Relaxed structures from a DFT study of the aqueous cleavage of the Ge-H bond of GeH2(SiH3)-H (a cluster model of SiGe) by water; 3 further explicit waters

They can include metastable forms and fragments. Learned potentials proposed many of the starting structures.

The reactants' complex (1 Ge, 14 H, 4 O and 1 Si atoms, singlet), relaxed in B3LYP-D4 in a continuum of water:
20
pbc="F F F"
Si -1.851 1.074 -0.577
Ge -0.078 2.131 -1.783
H 0.739 1.105 -2.595
O 0.384 -0.916 2.719
O 2.019 0.321 0.88
O -0.607 -2.573 0.756
O 1.176 -1.484 -1.02
H -2.51 0.042 -1.419
H -2.87 2.085 -0.191
H -1.338 0.43 0.656
H 0.884 2.847 -0.811
H -0.638 3.179 -2.766
H 1.428 -0.021 1.596
H -0.34 -0.362 3.048
H 1.513 -0.773 -0.42
H 1.707 1.221 0.7
H -0.375 -3.505 0.88
H -0.041 -1.542 2.081
H 0.798 -1.011 -1.777
H -0.002 -2.247 0.043

The products' complex (1 Ge, 14 H, 4 O and 1 Si atoms, singlet), relaxed in B3LYP-D4 in a continuum of water:
20
pbc="F F F"
Si 0.965 -1.576 1.033
Ge 1.47 0.756 1.269
H 2.614 -0.428 -2.587
O 0.093 1.732 0.547
O -2.372 -0.745 -1.012
O -2.309 0.708 1.324
O -0.341 0.818 -2.018
H 2.081 -2.386 1.586
H 0.78 -1.916 -0.399
H -0.282 -1.896 1.773
H 2.761 1.181 0.538
H 1.5 1.237 2.731
H 2.639 -0.064 -1.917
H -0.023 1.491 -0.407
H -2.42 -0.283 -0.138
H -2.115 -1.656 -0.802
H -1.454 1.165 1.11
H -2.975 1.411 1.347
H 0.431 0.274 -2.241
H -1.04 0.175 -1.739
